Relaxed surfaces of Mn2SbBi3SeS7 (Cm)

Miller indices refer to the conventional cell with roughly a = 12.6 Å, b = 3.9 Å, c = 15.0 Å, beta = 115.0°. A slab's termination, or an adsorbate's site, needn't be the most stable one. Unless it was free, the lattice is the bulk crystal's, which may come from another functional.

A (001) slab (6 Bi, 4 Mn, 14 S, 2 Sb and 2 Se atoms), relaxed in r2SCAN+rVV10 with the first 10 atoms held:
28
Lattice="6.5809 0 0 2.3132 7.452 0 0 0 25.9085" pbc="T T F"
Bi 1.466 3.628 11.397
Bi 2.622 7.354 11.397
S 2.64 1.223 11.824
S 3.797 4.949 11.824
S 6.203 2.171 13.833
S 7.36 5.897 13.833
Bi 3.938 0.831 14.466
Bi 5.095 4.557 14.466
S 2.695 3.261 15.634
S 3.852 6.987 15.634
S 4.351 0.702 7.172
S 5.507 4.428 7.172
Bi 6.576 2.055 7.72
Bi 7.732 5.781 7.72
S 2.45 3.335 8.987
S 3.607 7.061 8.987
Mn 3.44 0.985 9.472
Mn 4.597 4.711 9.472
S 5.694 2.321 10.105
S 6.85 6.047 10.105
Mn 6.978 1.933 16.213
Mn 8.134 5.659 16.213
S 4.965 0.515 16.853
S 6.121 4.241 16.853
Sb 3.584 2.988 17.961
Sb 4.74 6.714 17.961
Se 1.379 1.629 18.657
Se 2.536 5.355 18.657

A (010) slab (36 Bi, 24 Mn, 84 S, 12 Sb and 12 Se atoms), relaxed in r2SCAN+rVV10 with the first 56 atoms held:
168
Lattice="14.9147 0 0 4.2014 22.743 0 0 0 24.2245" pbc="T T F"
Mn 7.564 0.012 11.137
S 10.038 0.168 11.132
Se 1.843 1.99 11.142
Bi 11.851 2.521 11.141
S 5.134 3.941 11.14
Bi 7.756 4.012 11.131
S 13.56 4.569 11.142
S 11.042 6.978 11.142
Bi 2.051 7.399 11.141
S 4.669 7.496 11.134
Sb 12.679 8.962 11.142
S 7.848 9.534 11.142
S 14.652 11.256 11.141
Mn 2.207 11.383 11.137
Mn 9.595 11.368 11.142
S 4.681 11.54 11.132
Se 11.401 13.362 11.142
Bi 6.494 13.892 11.141
S 14.693 15.313 11.14
Bi 17.314 15.384 11.131
S 8.203 15.941 11.142
S 5.685 18.35 11.142
Bi 11.609 18.771 11.141
S 14.227 18.867 11.134
Sb 7.323 20.334 11.142
S 17.406 20.906 11.142
S 9.296 22.627 11.141
Mn 4.238 22.74 11.142
S 13.722 1.293 13.093
Bi 4.731 1.714 13.092
S 7.349 1.811 13.085
Sb 15.359 3.277 13.093
S 10.527 3.849 13.093
S 2.417 5.571 13.092
Mn 4.887 5.698 13.088
Mn 12.274 5.683 13.093
S 7.361 5.855 13.083
Se 14.08 7.676 13.092
Bi 9.173 8.207 13.092
S 2.457 9.628 13.09
Bi 5.079 9.699 13.082
S 10.883 10.256 13.093
S 8.365 12.665 13.093
Bi 14.289 13.085 13.092
S 16.907 13.182 13.085
Sb 10.002 14.649 13.093
S 5.171 15.221 13.093
S 11.975 16.942 13.092
Mn 6.918 17.055 13.093
Mn 14.445 17.07 13.088
S 16.919 17.226 13.083
Se 8.724 19.048 13.092
Bi 3.817 19.579 13.092
S 12.015 20.999 13.09
Bi 14.637 21.07 13.082
S 5.526 21.627 13.093
S 14.897 11.328 6.939
S 9.541 22.699 6.939
S 9.869 0.197 6.989
S 4.512 11.569 6.989
Se 1.695 1.848 7.089
Se 11.253 13.219 7.089
S 7.931 9.695 7.222
S 17.489 21.066 7.222
Bi 12.019 2.491 7.315
S 4.906 3.904 7.305
S 13.634 4.492 7.315
S 10.964 6.932 7.334
S 4.862 7.56 7.294
Sb 12.427 8.867 7.341
Bi 6.663 13.862 7.315
S 14.464 15.276 7.305
S 8.277 15.863 7.315
S 5.607 18.304 7.334
S 14.42 18.932 7.294
Sb 7.07 20.239 7.341
Bi 7.398 3.774 7.366
Bi 2.36 7.683 7.376
Bi 16.956 15.145 7.366
Bi 11.918 19.055 7.376
Mn 0.02 0.011 7.567
Mn 7.586 0.058 7.64
Mn 2.23 11.43 7.64
Mn 9.578 11.382 7.567
Bi 4.455 1.55 8.708
Bi 5.351 9.864 8.721
Bi 14.013 12.922 8.708
Bi 14.909 21.235 8.721
Sb 15.398 3.306 8.918
Sb 10.042 14.678 8.918
S 10.566 3.716 9.018
S 2.324 5.696 9.018
S 7.413 5.755 9.032
Bi 9.092 8.161 9.012
S 5.209 15.088 9.018
S 11.882 17.067 9.018
S 16.971 17.126 9.032
Bi 3.735 19.533 9.012
Mn 12.294 5.666 9.148
Se 14.046 7.773 9.056
S 11.018 10.145 9.087
Mn 6.938 17.038 9.148
Se 8.689 19.145 9.056
S 5.661 21.517 9.087
S 13.652 1.338 9.175
S 7.216 1.901 9.193
Mn 4.862 5.711 9.203
S 2.563 9.574 9.182
S 8.295 12.71 9.175
S 16.775 13.273 9.193
Mn 14.42 17.082 9.203
S 12.122 20.945 9.182
Mn 7.543 0.034 15.021
S 5.249 3.89 15.048
S 4.544 7.588 15.027
Mn 2.186 11.406 15.021
S 14.807 15.261 15.048
S 14.102 18.959 15.027
S 13.7 4.464 15.146
S 10.975 7.028 15.059
Mn 9.614 11.36 15.083
S 8.343 15.836 15.146
S 5.619 18.399 15.059
Mn 4.258 22.731 15.083
S 5.003 0.014 15.217
S 10.093 0.074 15.181
Se 1.813 2.093 15.178
Bi 11.774 2.48 15.22
S 7.888 9.408 15.214
S 4.736 11.446 15.181
S 14.562 11.386 15.217
Se 11.371 13.465 15.178
Bi 6.417 13.851 15.22
S 17.446 20.779 15.214
Sb 12.723 8.996 15.317
Sb 7.366 20.367 15.317
Bi 8.035 4.183 15.501
Bi 1.782 7.241 15.523
Bi 17.593 15.554 15.501
Bi 11.34 18.612 15.523
Mn 4.91 5.751 16.585
Mn 14.468 17.123 16.585
Mn 12.256 5.702 16.666
Mn 6.9 17.074 16.666
Bi 4.732 9.467 16.849
Bi 14.29 20.839 16.849
S 13.645 1.251 16.902
S 7.551 1.878 16.929
Bi 5.05 2.003 16.857
Sb 15.108 3.185 16.894
Bi 9.34 8.179 16.916
S 2.239 9.595 16.92
S 10.956 10.181 16.917
S 8.288 12.622 16.902
S 17.11 13.25 16.929
Bi 14.608 13.374 16.857
Sb 9.751 14.556 16.894
Bi 3.984 19.55 16.916
S 11.797 20.967 16.92
S 5.599 21.552 16.917
S 10.612 4.012 17.01
S 5.255 15.383 17.01
Se 13.935 7.536 17.145
Se 8.578 18.908 17.145
S 7.195 5.887 17.234
S 16.753 17.258 17.234
S 2.666 5.645 17.292
S 12.224 17.017 17.292

A (001) slab (6 Bi, 4 Mn, 14 S, 2 Sb and 2 Se atoms), relaxed in r2SCAN+rVV10 with the first 10 atoms held:
28
Lattice="6.5809 0 0 2.3132 7.452 0 0 0 25.9428" pbc="T T F"
S 5.013 0.5 10.281
S 6.17 4.226 10.281
Sb 3.743 2.938 11.357
Sb 4.9 6.664 11.357
Se 1.484 1.596 12.075
Se 2.64 5.322 12.075
S 4.922 2.573 14.119
S 6.079 6.298 14.119
Bi 6.073 0.173 14.569
Bi 7.229 3.899 14.569
S 6.302 2.14 7.278
S 7.459 5.866 7.278
Bi 4.106 0.778 7.883
Bi 5.262 4.504 7.883
S 2.746 3.245 9.049
S 3.902 6.971 9.049
Mn 0.612 1.865 9.586
Mn 1.768 5.591 9.586
S 1.88 1.473 15.856
S 3.037 5.199 15.856
Mn 4.119 2.817 16.478
Mn 5.275 6.543 16.478
S 5.115 0.466 16.975
S 6.272 4.192 16.975
Bi 1.002 1.745 18.239
Bi 2.159 5.471 18.239
S 3.223 3.1 18.791
S 4.379 6.826 18.791

A (31-1) slab (12 Bi, 8 Mn, 28 S, 4 Sb and 4 Se atoms), relaxed in r2SCAN+rVV10 with the first 28 atoms held:
56
Lattice="8.5875 0 0 1.3877 13.5637 0 0 0 24.7086" pbc="T T F"
S 5.678 9.104 10.07
Bi 8.349 8.697 10.289
S 2.423 7.416 10.612
S 2.072 11.175 10.569
Bi 4.693 11.827 10.727
S 7.419 13.002 10.736
Mn 0.016 0.025 10.949
Mn 5.012 6.875 10.927
S 2.484 0.749 11.244
Sb 5.23 1.83 11.243
S 7.583 6.382 11.253
Se 7.848 2.567 11.396
Bi 1.674 5.091 11.559
S 4.327 4.663 11.798
S 8.336 9.396 12.911
Bi 2.42 8.989 13.13
S 4.73 11.467 13.409
S 5.081 7.708 13.452
Bi 7.351 12.119 13.567
S 1.49 13.294 13.576
Mn 2.674 0.317 13.789
Mn 7.67 7.166 13.767
S 5.143 1.04 14.085
Sb 7.889 2.122 14.083
S 1.654 6.674 14.094
Se 1.919 2.859 14.237
Bi 4.332 5.382 14.399
S 6.986 4.955 14.638
S 2.954 8.714 7.172
Bi 5.459 8.423 7.546
S 8.398 7.131 7.818
S 8.009 10.853 7.842
Bi 1.893 11.398 7.925
S 4.886 12.673 7.96
Mn 2.308 6.665 8.267
Mn 7.425 13.173 8.317
S 8.472 0.382 8.446
S 4.911 6.087 8.446
Sb 2.611 1.31 8.565
Se 5.204 2.194 8.592
Bi 7.551 5.005 8.9
S 1.629 4.374 9.007
S 2.434 9.707 15.688
Bi 5.151 9.072 15.818
S 7.748 7.995 16.241
S 7.377 11.842 16.198
S 2.722 0.085 16.347
Bi 1.404 12.627 16.307
Mn 1.793 7.406 16.442
Mn 5.24 0.708 16.477
S 7.668 1.369 16.826
Sb 2.134 2.532 16.891
S 4.269 6.961 16.887
Se 4.586 3.176 17.018
Bi 7.249 5.647 17.156
S 1.146 5.35 17.49

A (51-5) slab (18 Bi, 12 Mn, 42 S, 6 Sb and 6 Se atoms), relaxed in r2SCAN+rVV10 with the first 34 atoms held:
84
Lattice="11.6033 0 0 -3.4349 14.5138 0 0 0 27.8817" pbc="T T F"
S 6.149 9.517 11.323
Bi 3.157 2.85 11.444
S 2.595 5.408 11.531
S 5.794 3.892 12.387
Bi 5.218 6.449 12.452
Se -1.117 14.197 12.665
S 8.86 1.825 12.811
Sb 1.477 13.374 12.794
Mn 8.35 4.242 12.923
Mn 6.646 11.43 12.907
S 4.164 12.164 12.928
S -2.399 10.772 13.045
S 7.853 6.667 13.061
Bi 0.273 9.484 13.124
S 2.87 8.739 13.288
Bi -0.123 2.071 13.408
S -0.684 4.629 13.496
S 2.515 3.113 14.351
Bi 1.939 5.67 14.417
Se 7.207 13.419 14.629
S 5.581 1.046 14.775
Sb -1.803 12.595 14.758
Mn 5.071 3.463 14.888
Mn 3.366 10.652 14.872
S 0.885 11.385 14.892
S 4.574 5.888 15.025
S 5.925 9.993 15.009
Bi 8.597 8.705 15.088
S -0.41 7.96 15.252
Bi 8.201 1.292 15.373
S 7.64 3.85 15.46
S 10.839 2.334 16.316
Bi 10.263 4.892 16.381
Se 3.927 12.64 16.594
S 1.054 11.094 7.406
Bi -1.317 11.787 7.361
S 0.832 5.525 8.363
Bi 0.523 8.031 8.74
S 3.926 3.424 8.889
S -0.931 13.685 8.954
S 3.047 8.205 9.083
Mn 1.402 12.795 9.107
Mn 3.145 5.731 9.176
S 4.064 12.256 9.171
S -2.183 10.246 9.327
Bi 6.811 10.948 9.281
S 5.96 6.222 9.613
Bi 6.371 3.719 9.743
S 9.151 4.635 10.459
Se 5.607 0.383 10.626
Bi 8.547 7.096 10.585
Mn 0.087 4.913 10.709
S 0.603 2.509 10.85
Mn -1.689 12.28 10.894
S 7.398 12.82 10.853
Sb 4.653 13.852 10.948
Bi 3.459 10.118 11.032
S -0.331 7.4 11.146
S 0.87 11.485 11.141
S 2.184 0.31 16.645
S -2.366 10.69 16.77
Mn 0.086 9.764 16.926
Sb 6.601 11.955 16.93
S 1.235 5.204 16.963
Bi 5.391 8.216 16.991
S 2.669 9.305 17.024
Bi 4.85 0.636 17.246
Mn 1.728 2.789 17.151
S 7.905 7.27 17.256
S 4.284 3.104 17.369
Bi 7.1 4.022 18.112
S 7.522 1.524 18.23
Se 0.644 11.944 18.53
Mn 10.22 1.942 18.644
Sb 3.19 11.105 18.584
Mn 8.625 9.288 18.722
S 6.953 13.949 18.674
S 6.06 9.924 18.77
S 9.544 4.31 18.934
S -0.62 8.454 18.933
Bi -2.136 14.149 19.048
S 0.939 2.128 19.465
Sb -0.199 10.273 20.478
Se -2.575 11.055 20.584
